Relaxed point defects in Te2Th2O2KCl (P4/nmm)

Each is one defect in a periodic cell, named by the atoms that it adds and removes. Nearby atoms may have rearranged, and its site needn't be the most stable one. Unless it was free, the lattice is the bulk crystal's, which may come from another functional.

O in place of one Th atom (Cl16K16O33Te32Th31, charge -2), loosely relaxed in r2SCAN+rVV10:
128
Lattice="8.2384 8.2384 0 -8.2384 8.2384 0 0 0 23.2834" pbc="T T T"
Te 1.018 1.045 1.036
Te -3.091 5.151 1.04
Te 1.032 5.168 0.986
Te 5.138 5.151 1.044
Te -3.072 9.256 0.985
Te 1.023 9.267 1.022
Te 5.139 9.268 0.986
Te 1.034 13.364 0.976
Th -1.04 7.202 2.54
Th 3.101 7.203 2.539
Th -1.038 11.33 2.497
Th 3.098 11.33 2.497
Th -0.979 3.042 2.629
Th 3.039 3.041 2.63
Th -5.191 7.239 2.606
Th -0.987 15.476 2.605
O 1.029 3.378 3.665
O -4.896 9.247 3.682
O 6.957 9.246 3.682
O 1.03 15.163 3.674
O -1.061 5.198 3.815
O 3.121 5.199 3.815
O 1.03 7.223 3.843
O -1.024 9.276 3.81
O 3.085 9.276 3.811
O -3.045 11.349 3.794
O 1.03 11.315 3.794
O 5.105 11.349 3.795
O -1.046 13.353 3.832
O 3.107 13.353 3.833
O -3.083 7.184 3.855
O 5.144 7.184 3.855
Th -3.072 5.116 5.039
Th -3.104 13.354 5.038
Th 1.027 5.104 5.111
Th -3.128 9.294 5.08
Th 1.03 9.278 5.062
Th 5.189 9.295 5.08
Th 1.03 13.37 5.062
O -7.207 8.286 6.205
Te -1.061 3.11 6.54
Te 3.118 3.118 6.535
Te -1.119 7.236 6.713
Te 3.177 7.239 6.714
Te -1.008 11.352 6.686
Te 3.07 11.352 6.685
Te -5.466 7.409 6.801
Te -0.708 15.644 6.799
Cl -3.139 5.207 9.927
Cl 5.201 5.203 9.917
K -1.053 3.122 9.984
K 3.114 3.12 9.964
Cl 1.032 5.165 9.958
Cl -3.092 9.252 9.999
Cl 5.152 9.253 9.995
Cl 1.03 1.059 10.084
Cl 1.033 9.274 10.059
Cl 1.031 13.398 10.12
K -1.021 7.208 10.199
K 3.086 7.205 10.201
K -1.038 11.325 10.185
K 3.1 11.328 10.183
K -5.176 7.245 10.384
K 7.234 7.245 10.37
Cl -1.049 3.117 13.138
K -3.106 5.175 13.083
K 1.036 5.154 13.083
K 5.172 5.172 13.078
K -3.088 9.271 13.108
K 5.154 9.275 13.106
Cl -5.122 11.352 13.111
K 1.034 1.074 13.172
K 1.034 9.277 13.152
K 1.032 13.397 13.187
Cl -1.029 7.211 13.382
Cl 3.097 7.211 13.387
Cl -1.033 11.334 13.378
Cl 3.098 11.336 13.371
Cl 7.219 7.23 13.542
Cl -5.154 7.228 13.566
Te 1.031 1.039 16.601
Te -3.084 5.141 16.584
Te 1.028 5.147 16.586
Te -3.088 9.271 16.59
Te 1.031 9.268 16.591
Te 5.15 9.27 16.59
Te -3.091 13.382 16.583
Te 1.029 13.382 16.605
Th -1.031 3.093 18.18
Th 3.091 3.092 18.181
Th -5.146 7.207 18.167
Th -1.031 7.206 18.169
Th 3.091 7.207 18.169
Th 7.207 7.207 18.167
Th -1.032 11.328 18.17
Th 3.093 11.328 18.171
O -3.093 3.092 19.426
O 1.03 3.092 19.424
O -5.144 5.147 19.427
O -1.032 5.153 19.426
O 3.092 5.153 19.426
O -7.208 7.211 19.417
O -3.088 7.206 19.42
O 1.03 7.209 19.422
O 5.149 7.205 19.419
O -5.148 9.266 19.424
O -1.029 9.268 19.427
O 3.089 9.267 19.426
O 7.208 9.266 19.423
O -3.085 11.331 19.426
O 1.03 11.324 19.428
O -1.035 13.386 19.427
Th -3.089 5.15 20.736
Th 1.03 5.151 20.744
Th 5.15 5.15 20.738
Th -7.208 9.267 20.726
Th -3.091 9.267 20.739
Th 1.031 9.266 20.726
Th 5.151 9.266 20.739
Th 1.03 13.389 20.734
Te -1.026 3.085 22.183
Te 3.088 3.093 22.183
Te -5.143 7.2 22.178
Te -1.035 7.214 22.179
Te 3.095 7.207 22.181
Te 7.207 7.212 22.178
Te -1.024 11.318 22.183
Te 3.09 11.328 22.183

Cl in place of one O atom (Cl17K16O31Te32Th32, charge +1), relaxed in r2SCAN+rVV10:
128
Lattice="8.2384 8.2384 0 -8.2384 8.2384 0 0 0 23.2834" pbc="T T T"
Te -3.041 5.096 1.05
Te 0.987 13.334 1.044
Te 0.982 5.199 1.053
Te 5.196 5.2 1.05
Te -7.181 9.272 1.099
Te -3.117 9.267 1.098
Te 0.983 9.267 1.097
Te 5.2 9.266 1.1
Th 3.092 3.276 2.414
Th -5.152 7.018 2.412
Th 3.09 7.244 2.52
Th 3.091 11.289 2.519
Th -0.971 3.064 2.646
Th -1.087 7.232 2.644
Th -1.086 11.303 2.643
Th -0.969 15.469 2.644
O -1.029 5.148 3.847
O 3.09 5.203 3.774
O -3.084 7.128 3.848
O 1.033 7.231 3.845
O 5.147 7.231 3.844
O 3.09 9.267 3.837
O 1.034 11.304 3.843
O 5.149 11.303 3.845
O 3.092 13.328 3.772
O -1.03 13.385 3.844
O 1.031 15.352 3.835
O 1.022 3.166 3.858
O -3.085 11.405 3.85
O -0.982 1.031 4.01
Cl -5.154 9.266 4.015
O -1.072 9.269 4.005
Th -3.109 5.149 5.078
Th 1.05 5.152 5.08
Th 5.132 5.151 5.078
Th 1.073 9.268 5.131
Th 5.107 9.268 5.13
Th 1.051 13.385 5.078
Th -2.859 9.27 5.641
Th 0.799 1.046 5.653
Te -1.154 3.209 6.74
Te 3.094 3.208 6.662
Te -5.152 7.095 6.656
Te -0.906 7.095 6.734
Te 7.093 7.102 6.726
Te 3.09 7.215 6.701
Te 3.091 11.322 6.701
Te -0.91 11.439 6.731
Cl 0.984 1.033 8.597
Cl -3.043 9.267 8.592
Cl 1.029 5.122 9.94
Cl -3.088 5.173 9.94
K -5.149 7.318 9.92
Cl 1.047 9.264 9.915
Cl 5.136 9.266 9.918
K -5.147 11.216 9.928
Cl -3.084 13.359 9.939
Cl 1.03 13.41 9.938
K -0.988 3.034 10.131
K -1.071 7.262 10.123
K 7.252 7.261 10.12
K -1.068 11.269 10.122
K 3.092 7.177 10.275
K 3.09 11.353 10.277
Cl -5.148 7.303 12.877
Cl -5.145 11.233 12.886
K 1.049 5.127 13.1
K -3.106 5.169 13.1
K 1.077 9.265 13.106
K 5.107 9.268 13.108
K -3.1 13.365 13.099
K 1.048 13.407 13.098
Cl -1.036 3.073 13.19
Cl -1.02 7.223 13.18
Cl 7.204 7.226 13.178
Cl -1.019 11.308 13.18
K 1.01 1.03 13.445
K -3.064 9.266 13.445
Cl 3.093 7.181 13.513
Cl 3.091 11.352 13.517
Te 1.028 5.139 16.631
Te -3.086 5.159 16.631
Te 1.011 9.267 16.632
Te 5.169 9.268 16.632
Te -3.085 13.375 16.631
Te 1.028 13.398 16.63
Te -7.192 9.265 16.714
Te -3.104 9.269 16.714
Th -1.031 3.094 18.226
Th 3.09 3.107 18.249
Th -5.148 7.188 18.25
Th -1.027 7.201 18.226
Th 3.09 7.212 18.19
Th -1.026 11.332 18.225
Th 3.091 11.323 18.19
Th -1.031 15.44 18.225
O -1.027 1.029 19.483
O 1.038 3.102 19.498
O -1.028 5.148 19.485
O 3.091 5.163 19.486
O -3.095 7.194 19.498
O 1.036 7.206 19.476
O 5.146 7.206 19.475
O -5.148 9.267 19.523
O -1.03 9.267 19.483
O 3.09 9.267 19.469
O -3.095 11.34 19.497
O 1.035 11.328 19.475
O 5.145 11.328 19.475
O -1.029 13.386 19.484
O 3.09 13.37 19.486
O 1.037 15.433 19.497
Th -3.086 5.136 20.78
Th 1.028 5.16 20.78
Th 5.154 5.16 20.78
Th -7.206 9.268 20.781
Th -3.09 9.267 20.78
Th 1.029 9.267 20.759
Th 5.152 9.267 20.758
Th 1.027 13.374 20.781
Te -1.015 3.076 22.241
Te -1.042 7.221 22.242
Te 7.222 7.222 22.242
Te -1.043 11.311 22.242
Te 3.092 3.115 22.255
Te -5.15 7.179 22.255
Te 3.092 7.226 22.258
Te 3.088 11.307 22.258

Cl in place of one Te atom (Cl17K16O32Te31Th32, charge +1), loosely relaxed in r2SCAN+rVV10:
128
Lattice="8.2384 8.2384 0 -8.2384 8.2384 0 0 0 23.2834" pbc="T T T"
Te 5.149 5.149 1.048
Te -3.092 5.151 1.047
Te -3.086 9.273 1.047
Te 1.026 1.036 1.054
Te 1.031 5.143 1.057
Te 1.029 9.273 1.059
Te 5.153 9.273 1.053
Te 1.035 13.391 1.053
Th -1.033 3.091 2.568
Th 3.09 3.091 2.568
Th -5.15 7.208 2.567
Th -1.031 7.209 2.567
Th 3.088 7.208 2.566
Th 7.207 7.207 2.567
Th -1.031 11.329 2.567
Th 3.089 11.329 2.567
O -1.031 1.03 3.839
O -3.09 3.09 3.838
O 1.028 3.09 3.836
O -5.15 5.15 3.84
O -1.031 5.149 3.84
O 3.088 5.149 3.841
O -7.21 7.209 3.835
O -3.091 7.209 3.836
O 1.029 7.208 3.837
O 5.148 7.209 3.836
O -5.15 9.269 3.837
O -1.032 9.269 3.839
O 3.089 9.269 3.839
O -3.09 11.328 3.837
O 1.029 11.329 3.837
O -1.031 13.388 3.839
Th 1.029 1.03 5.126
Th 1.027 5.149 5.128
Th -3.091 5.151 5.128
Th 5.149 5.15 5.128
Th -3.092 9.267 5.127
Th 1.029 9.268 5.127
Th 5.147 9.267 5.127
Th 1.028 13.388 5.128
Te -1.032 3.081 6.686
Te 3.085 3.089 6.681
Te -5.152 7.208 6.684
Te -1.031 7.212 6.682
Te 3.087 7.205 6.681
Te 7.208 7.217 6.682
Te -1.032 11.32 6.679
Te 3.092 11.324 6.681
Cl -3.088 5.149 9.898
Cl 1.03 5.15 9.882
Cl 5.15 5.15 9.882
Cl -3.091 9.269 9.875
Cl 1.03 9.269 9.877
Cl 5.153 9.272 9.883
Cl 1.031 13.389 9.871
Cl 1.031 1.033 9.973
K -1.028 3.093 10.242
K 3.092 3.093 10.219
K -5.148 7.209 10.231
K -1.029 7.212 10.21
K 3.091 7.212 10.215
K 7.209 7.208 10.217
K -1.029 11.328 10.213
K 3.089 11.327 10.21
K 1.03 5.152 13.043
K -3.09 9.269 13.038
K 1.032 9.27 13.046
K 5.153 9.273 13.045
K 1.033 13.388 13.035
K -3.087 5.15 13.062
K 5.152 5.152 13.052
K 1.032 1.035 13.178
Cl -1.029 7.212 13.443
Cl -1.03 11.328 13.447
Cl 3.091 11.329 13.443
Cl -1.026 3.091 13.519
Cl 3.092 3.093 13.473
Cl -5.149 7.211 13.497
Cl 3.092 7.211 13.451
Cl 7.212 7.212 13.464
Te -3.094 5.141 16.582
Te 1.028 5.098 16.568
Te -3.142 9.266 16.566
Te 1.025 9.262 16.574
Te 5.201 9.276 16.57
Te -3.086 13.38 16.581
Te 1.025 13.448 16.57
Cl -7.208 9.266 16.912
Th -1.035 7.2 18.129
Th 3.092 7.202 18.128
Th -1.031 11.333 18.129
Th 3.086 11.334 18.129
Th -1.05 3.113 18.17
Th 3.107 3.112 18.172
Th -5.13 7.186 18.171
Th 7.187 7.186 18.172
O -1.01 1.031 19.387
O -3.082 3.094 19.412
O 1.029 3.065 19.388
O -1.035 5.14 19.419
O 3.092 5.141 19.417
O -5.146 5.157 19.417
O -7.211 7.229 19.387
O -3.1 7.204 19.415
O 1.028 7.2 19.399
O 5.155 7.203 19.415
O -5.173 9.268 19.39
O -1.041 9.267 19.398
O 3.097 9.268 19.399
O -3.099 11.333 19.413
O 1.028 11.338 19.4
O -1.038 13.396 19.419
Th 1.026 1.027 20.728
Th -3.091 5.148 20.729
Th 5.143 5.148 20.731
Th 1.03 5.154 20.709
Th -3.086 9.269 20.708
Th 1.028 9.269 20.687
Th 5.144 9.268 20.708
Th 1.029 13.384 20.711
Te -1.031 3.083 22.183
Te -5.153 7.215 22.183
Te -1.031 7.225 22.179
Te 3.083 7.218 22.178
Te 7.209 7.216 22.182
Te -5.151 11.318 22.183
Te -1.03 11.315 22.179
Te 3.08 11.316 22.178

Cl in place of one K atom (Cl17K15O32Te32Th32, charge -2), relaxed in r2SCAN+rVV10:
128
Lattice="8.2384 8.2384 0 -8.2384 8.2384 0 0 0 23.2834" pbc="T T T"
Te 1.033 1.037 1.034
Te 1.036 5.138 1.022
Te -3.088 5.155 1.043
Te 5.148 5.158 1.034
Te -3.102 9.276 1.024
Te 1.03 9.277 1.003
Te 5.17 9.274 1.031
Te 1.036 13.41 1.028
Th -1.003 3.072 2.52
Th 3.067 3.071 2.519
Th -5.17 7.239 2.52
Th -1.027 7.216 2.474
Th 3.091 7.216 2.465
Th 7.234 7.237 2.532
Th -1.027 11.334 2.464
Th 3.091 11.334 2.455
O -1.02 1.041 3.841
O 1.036 3.089 3.844
O -1.007 5.164 3.768
O 3.074 5.16 3.772
O -7.201 7.222 3.836
O -3.079 7.236 3.765
O 1.035 7.224 3.775
O 5.13 7.226 3.76
O -5.154 9.279 3.847
O -1.019 9.278 3.779
O 3.078 9.277 3.776
O -3.083 11.317 3.768
O 1.033 11.321 3.773
O 5.136 11.318 3.763
O -1.016 13.372 3.763
O 3.075 13.378 3.765
Th 5.14 5.143 4.998
Th -3.088 5.155 4.983
Th 1.039 5.166 5.039
Th -3.077 9.282 5.039
Th 1.032 9.276 5.042
Th 5.129 9.277 5.021
Th 1.034 13.373 5.02
Th 1.041 1.045 5.262
Te 7.128 7.134 6.544
Te -1.116 3.181 6.593
Te -5.062 7.128 6.591
Te -1.028 7.215 6.612
Te 3.092 7.218 6.63
Te -1.023 11.336 6.632
Te 3.091 11.334 6.633
Te 3.173 3.176 6.655
Cl 1.008 1.007 8.207
Cl 0.978 9.208 9.715
K -1.093 15.36 9.877
K -0.956 2.773 9.998
K -5.46 7.272 9.995
K -1.085 7.142 10.091
Cl 0.908 4.989 10.21
K 2.973 7.09 10.186
Cl -3.242 9.135 10.205
Cl 5.073 9.145 10.205
K -1.141 11.2 10.186
K 3.043 11.258 10.195
Cl -3.257 13.209 10.197
Cl 0.928 13.288 10.206
Cl -3.142 5.088 10.319
K -5.488 10.98 10.585
Cl -7.66 8.802 11.776
K 1.122 9.366 13.043
Cl -0.959 7.281 13.193
K 0.995 5.053 13.294
K 5.213 5.219 13.278
Cl 3.184 7.304 13.288
K -3.189 9.234 13.292
K 5.634 9.294 13.261
Cl -0.942 11.427 13.29
Cl 3.185 11.422 13.308
K 1.054 13.872 13.261
K -3.019 5.225 13.389
Cl 3.116 3.118 13.699
Cl -1.051 3.195 14.856
Cl -5.049 7.191 14.858
Cl 7.173 7.176 14.976
Te 1.114 1.119 16.572
Te -2.987 9.334 16.648
Te 1.023 9.266 16.593
Te 4.993 9.288 16.626
Te 1.046 13.238 16.628
Te 5.078 5.086 16.66
Te -3.075 5.167 16.724
Te 1.091 5.252 16.651
Th -1.009 3.092 17.944
Th -5.149 7.235 17.944
Th 7.21 7.215 17.905
Th 3.092 3.095 18.156
Th -1.006 7.237 18.188
Th 3.081 7.225 18.198
Th -1.018 11.324 18.198
Th 3.075 11.317 18.187
O 7.205 9.269 19.318
O 1.027 15.448 19.315
O -3.076 3.083 19.407
O 1.022 3.114 19.393
O -5.159 5.166 19.41
O -1.004 5.164 19.418
O -3.079 7.24 19.415
O 5.165 7.216 19.394
O -5.128 9.265 19.396
O -1.026 13.406 19.396
O 3.087 5.158 19.465
O 1.028 7.236 19.475
O -1.007 9.271 19.478
O 3.069 9.273 19.472
O -3.084 11.328 19.463
O 1.03 11.311 19.47
Th 1.013 1.017 20.553
Th -3.085 5.158 20.606
Th 5.199 9.278 20.624
Th 1.035 13.442 20.624
Th 1.016 5.131 20.689
Th 5.171 5.174 20.664
Th -3.111 9.258 20.69
Th 1.035 9.278 20.762
Te -1.029 3.083 22.176
Te 3.078 3.085 22.179
Te -5.158 7.213 22.177
Te -1.045 7.199 22.208
Te 3.117 7.207 22.199
Te 7.222 7.226 22.175
Te -1.03 11.354 22.201
Te 3.109 11.356 22.185

Cl in place of one Th atom (Cl17K16O32Te32Th31, charge -1), loosely relaxed in r2SCAN+rVV10:
128
Lattice="8.2384 8.2384 0 -8.2384 8.2384 0 0 0 23.2834" pbc="T T T"
Te 1.031 5.162 0.996
Te -3.075 9.267 0.993
Te 1.029 9.271 1.024
Te 5.139 9.269 0.993
Te 1.033 13.368 0.996
Te 1.029 1.031 1.061
Te 5.147 5.147 1.066
Te -3.091 5.15 1.063
Th -1.04 7.201 2.498
Th 3.101 7.203 2.499
Th -1.04 11.331 2.498
Th 3.102 11.332 2.497
Th -0.975 3.038 2.616
Th 3.037 3.037 2.617
Th -5.202 7.256 2.617
Th -0.976 15.495 2.617
O 1.031 3.351 3.702
O -4.892 9.265 3.709
O 6.955 9.266 3.708
O 1.031 15.186 3.705
O -1.051 5.184 3.83
O 3.116 5.182 3.831
O -3.064 7.186 3.84
O 1.032 7.229 3.817
O 5.127 7.187 3.84
O -1.025 9.267 3.817
O 3.087 9.268 3.816
O -3.063 11.346 3.839
O 1.03 11.303 3.816
O 5.125 11.347 3.839
O -1.053 13.352 3.833
O 3.113 13.35 3.832
Th -3.087 5.147 5.011
Th -3.089 13.385 5.012
Th 1.031 5.149 5.064
Th -3.103 9.266 5.067
Th 1.031 9.267 5.06
Th 5.164 9.267 5.066
Th 1.03 13.384 5.062
Cl -7.208 9.255 6.353
Te -0.947 3.04 6.698
Te 3.011 3.039 6.695
Te -1.062 7.182 6.7
Te 3.127 7.179 6.697
Te -5.233 7.257 6.71
Te -1.063 11.354 6.699
Te 3.122 11.356 6.701
Te -0.941 15.499 6.706
Cl -3.092 5.154 9.914
Cl 5.153 5.154 9.882
Cl -3.093 9.268 9.947
Cl 5.152 9.269 9.947
Cl 1.03 5.153 9.962
Cl 1.03 9.269 9.977
Cl 1.029 13.389 9.971
Cl 1.03 1.033 10.1
K -1.031 3.095 10.217
K 3.093 3.096 10.213
K -5.15 7.21 10.236
K -1.031 7.212 10.208
K 3.091 7.211 10.205
K 7.209 7.211 10.235
K -1.032 11.328 10.205
K 3.09 11.328 10.208
K 1.029 5.15 13.093
K -3.091 5.152 13.081
K 5.152 5.153 13.07
K -3.092 9.268 13.089
K 1.03 9.269 13.104
K 5.151 9.27 13.089
K 1.03 13.39 13.101
K 1.031 1.035 13.173
Cl -1.037 3.097 13.383
Cl 3.098 3.099 13.378
Cl -5.145 7.206 13.408
Cl -1.032 7.209 13.385
Cl 3.093 7.208 13.378
Cl 7.204 7.206 13.406
Cl -1.033 11.33 13.377
Cl 3.092 11.33 13.383
Te -3.093 5.146 16.586
Te 1.033 5.149 16.589
Te 5.146 5.146 16.585
Te -7.209 9.266 16.606
Te -3.089 9.269 16.588
Te 1.029 9.266 16.59
Te 5.15 9.271 16.587
Te 1.033 13.389 16.592
Th -1.03 3.091 18.159
Th -5.146 7.206 18.158
Th -1.031 7.207 18.154
Th 3.092 7.207 18.154
Th 7.207 7.206 18.157
Th -5.146 11.328 18.159
Th -1.03 11.328 18.154
Th 3.091 11.327 18.155
O -1.03 1.029 19.42
O -3.09 3.09 19.418
O 1.031 3.089 19.417
O -5.147 5.146 19.421
O -1.03 5.15 19.421
O 3.092 5.15 19.42
O -7.208 7.207 19.416
O -3.087 7.206 19.418
O 1.031 7.208 19.418
O 5.148 7.206 19.417
O -5.147 9.267 19.421
O -1.029 9.267 19.421
O 3.09 9.267 19.422
O -3.086 11.328 19.417
O 1.03 11.325 19.42
O -1.031 13.384 19.42
Th -3.088 5.148 20.715
Th 1.031 5.147 20.719
Th -7.208 9.267 20.712
Th -3.09 9.267 20.72
Th 1.031 9.267 20.706
Th 5.153 9.267 20.721
Th -3.088 13.387 20.715
Th 1.03 13.387 20.719
Te -1.027 3.09 22.18
Te -5.148 7.204 22.18
Te -1.033 7.206 22.184
Te 3.093 7.206 22.183
Te -5.145 11.329 22.179
Te -1.029 11.324 22.184
Te 3.092 11.328 22.184
Te -1.029 15.442 22.179

Cl in place of one Th atom (Cl17K16O32Te32Th31, charge -3), loosely relaxed in r2SCAN+rVV10:
128
Lattice="8.2384 8.2384 0 -8.2384 8.2384 0 0 0 23.2834" pbc="T T T"
Te -3.087 5.146 1.034
Te 1.033 5.15 0.969
Te 5.136 5.139 1.038
Te -3.085 9.262 0.967
Te 1.025 9.259 1.007
Te 5.136 9.256 0.959
Te 1.024 13.373 0.958
Te -7.21 9.255 1.069
Th -1.036 7.201 2.532
Th 3.096 7.192 2.532
Th -1.045 11.331 2.53
Th 3.102 11.33 2.494
Th -0.992 3.039 2.628
Th -5.194 7.241 2.63
Th -0.992 15.476 2.623
Th -5.212 11.261 2.664
O 1.003 3.345 3.694
O -4.893 9.238 3.694
O 6.935 9.254 3.695
O 1.022 15.169 3.692
O -1.026 5.194 3.795
O 3.11 5.179 3.795
O -3.041 7.209 3.792
O 1.046 7.215 3.789
O 5.134 7.181 3.832
O -1.025 9.283 3.793
O 3.096 9.263 3.776
O -3.059 11.347 3.796
O 1.03 11.321 3.772
O 5.101 11.317 3.786
O 3.089 13.331 3.78
O -1.054 13.363 3.826
Th 1.036 9.269 5.047
Th -3.124 13.35 5.027
Th 1.005 5.106 5.115
Th -3.084 5.152 5.07
Th -3.136 9.24 5.117
Th 5.162 9.305 5.08
Th 1.077 13.386 5.072
Cl 0.679 0.705 6.116
Te -5.13 11.342 6.52
Te -0.946 7.288 6.647
Te 3.032 11.263 6.637
Te -1.229 3.307 6.696
Te -4.934 7.001 6.694
Te 3.171 7.198 6.663
Te -1.041 11.427 6.674
Te -0.877 15.52 6.805
K 3.106 3.131 9.975
Cl 1.035 5.178 9.993
Cl 5.191 5.211 9.951
Cl -3.086 9.297 9.988
Cl 5.169 9.272 9.993
Cl 1.028 13.408 10.003
K -5.134 7.227 10.147
K -1.041 7.224 10.098
Cl 1.03 9.293 10.109
K 3.108 11.35 10.09
Cl 1.054 1.059 10.153
K -1.017 3.113 10.158
K 3.088 7.235 10.16
K -1.029 11.348 10.168
Cl -3.084 5.162 10.273
K 7.247 7.251 10.294
K 1.031 5.165 13.088
K 5.173 5.175 13.089
K -3.086 9.278 13.087
K 5.166 9.287 13.099
K 1.054 13.396 13.102
Cl 3.117 3.125 13.18
K -7.175 9.3 13.191
K 1.048 9.289 13.174
K -3.067 5.17 13.264
Cl -1.012 7.236 13.319
Cl 3.109 11.34 13.309
Cl -1.014 3.094 13.415
Cl -5.144 7.221 13.407
Cl 3.108 7.218 13.364
Cl -1.025 11.347 13.37
Cl -1.004 15.465 13.423
Te -3.098 5.14 16.636
Te 1.027 5.146 16.598
Te 5.145 5.145 16.596
Te -7.21 9.263 16.612
Te -3.094 9.266 16.598
Te 1.025 9.261 16.614
Te 5.146 9.262 16.6
Te 1.029 13.382 16.6
Th -1.032 3.081 18.194
Th -5.155 7.203 18.194
Th -1.034 7.202 18.191
Th 3.088 7.199 18.186
Th -5.152 11.322 18.195
Th -1.036 11.324 18.185
Th 3.085 11.319 18.193
Th -1.034 15.438 18.187
O 1.025 3.08 19.424
O -1.033 5.144 19.431
O 3.089 5.146 19.425
O -3.091 7.203 19.427
O 1.026 7.203 19.425
O 5.144 7.198 19.422
O -5.155 9.26 19.427
O -1.033 9.262 19.428
O 3.085 9.26 19.43
O 7.207 9.259 19.425
O -3.089 11.324 19.421
O 1.026 11.32 19.427
O 5.142 11.32 19.43
O -1.037 13.379 19.425
O 3.085 13.377 19.434
O 1.025 15.442 19.423
Th -3.092 5.142 20.742
Th 1.025 5.14 20.748
Th -7.213 9.26 20.737
Th -3.095 9.262 20.748
Th 1.026 9.26 20.733
Th 5.147 9.259 20.745
Th -3.093 13.378 20.74
Th 1.024 13.381 20.746
Te -1.031 3.078 22.173
Te -5.158 7.206 22.176
Te -1.033 7.204 22.181
Te 3.088 7.195 22.18
Te -5.16 11.314 22.171
Te -1.037 11.321 22.178
Te 3.089 11.323 22.181
Te -1.035 15.439 22.176

Cl in place of one Th atom (Cl17K16O32Te32Th31, charge -5), loosely relaxed in r2SCAN+rVV10:
128
Lattice="8.2384 8.2384 0 -8.2384 8.2384 0 0 0 23.2834" pbc="T T T"
Te 1.031 5.158 0.946
Te -3.076 9.268 0.947
Te 5.14 9.269 0.947
Te 1.032 13.377 0.948
Te -7.206 9.269 0.979
Te 1.035 9.265 1.049
Te -3.085 5.147 1.059
Te -3.087 13.384 1.059
Th -1.061 7.174 2.549
Th 3.125 7.174 2.548
Th -1.061 11.357 2.547
Th 3.126 11.358 2.548
Th -0.964 3.026 2.798
Th 3.028 3.026 2.8
Th -5.204 7.268 2.782
Th 7.269 7.268 2.783
O 1.032 3.718 3.622
O -4.532 9.264 3.621
O 6.597 9.264 3.62
O 1.032 14.847 3.619
O 1.033 7.214 3.831
O -1.022 9.266 3.832
O 3.086 9.266 3.831
O 1.032 11.319 3.829
O -1.088 5.236 3.861
O 3.152 5.236 3.859
O -3.003 7.15 3.855
O 5.067 7.149 3.854
O -3 11.384 3.855
O 5.066 11.385 3.856
O -1.081 13.302 3.856
O 3.145 13.303 3.856
Cl 1.033 1.053 4.207
Th -3.089 5.15 5.14
Th 1.033 9.269 5.053
Th -3.085 13.387 5.138
Th 1.032 5.211 5.194
Th -3.032 9.265 5.192
Th 5.096 9.265 5.19
Th 1.032 13.334 5.181
Te -1.037 3.103 6.519
Te 3.101 3.105 6.516
Te -5.135 7.193 6.532
Te -1.037 15.434 6.522
Te 3.048 11.292 6.748
Te -0.985 7.246 6.754
Te 3.05 7.247 6.759
Te -0.981 11.29 6.756
K -1.031 3.081 9.925
K 3.08 3.082 9.914
K 7.209 7.212 9.928
K -5.162 7.213 9.958
Cl -3.099 5.149 10.132
Cl 5.146 5.148 10.118
Cl 1.026 5.153 10.077
Cl -3.089 9.262 10.099
Cl 5.138 9.264 10.092
Cl 1.026 13.381 10.114
Cl 1.026 1.026 10.169
K -1.035 7.201 10.193
K 3.085 7.202 10.207
Cl 1.023 9.264 10.219
K -1.038 11.327 10.203
K 3.084 11.323 10.184
Cl -1.037 3.096 13.134
Cl 3.093 3.097 13.103
K 1.03 1.035 13.178
K 1.028 5.141 13.15
K -3.095 5.153 13.172
K 5.149 5.152 13.169
Cl 7.205 7.208 13.166
K -3.103 9.269 13.158
K 1.027 9.269 13.244
K 5.156 9.269 13.157
K 1.029 13.4 13.163
Cl -5.149 7.209 13.317
Cl -1.032 7.209 13.369
Cl 3.088 7.209 13.397
Cl -1.033 11.329 13.392
Cl 3.087 11.328 13.358
Te 1.03 1.032 16.616
Te -3.087 5.145 16.615
Te 1.031 5.144 16.61
Te -3.09 9.269 16.615
Te 1.031 9.268 16.634
Te 5.156 9.269 16.614
Te -3.089 13.385 16.613
Te 1.031 13.39 16.616
Th -1.027 3.088 18.241
Th -5.147 7.208 18.233
Th -1.03 7.205 18.221
Th 3.093 7.205 18.221
Th -5.148 11.326 18.241
Th -1.03 11.329 18.222
Th 3.094 11.328 18.223
Th -1.027 15.447 18.237
O 1.032 3.089 19.434
O -1.03 5.157 19.438
O 3.094 5.157 19.437
O -7.206 7.207 19.432
O -3.08 7.203 19.432
O 1.032 7.209 19.437
O 5.144 7.204 19.433
O -5.146 9.265 19.436
O -1.025 9.266 19.441
O 3.089 9.266 19.44
O 7.209 9.265 19.438
O -3.079 11.331 19.433
O 1.032 11.324 19.438
O 5.142 11.33 19.434
O -1.032 13.38 19.438
O 3.095 13.38 19.437
Th -3.088 5.148 20.776
Th 1.032 5.148 20.788
Th -7.206 9.266 20.793
Th -3.088 9.266 20.785
Th 1.032 9.267 20.764
Th 5.152 9.267 20.786
Th -3.087 13.387 20.777
Th 1.032 13.387 20.785
Te -1.034 3.095 22.166
Te -5.142 7.202 22.168
Te -1.026 7.21 22.185
Te 3.088 7.211 22.186
Te -5.142 11.332 22.164
Te -1.026 11.325 22.184
Te 3.089 11.324 22.184
Te -1.033 15.441 22.169
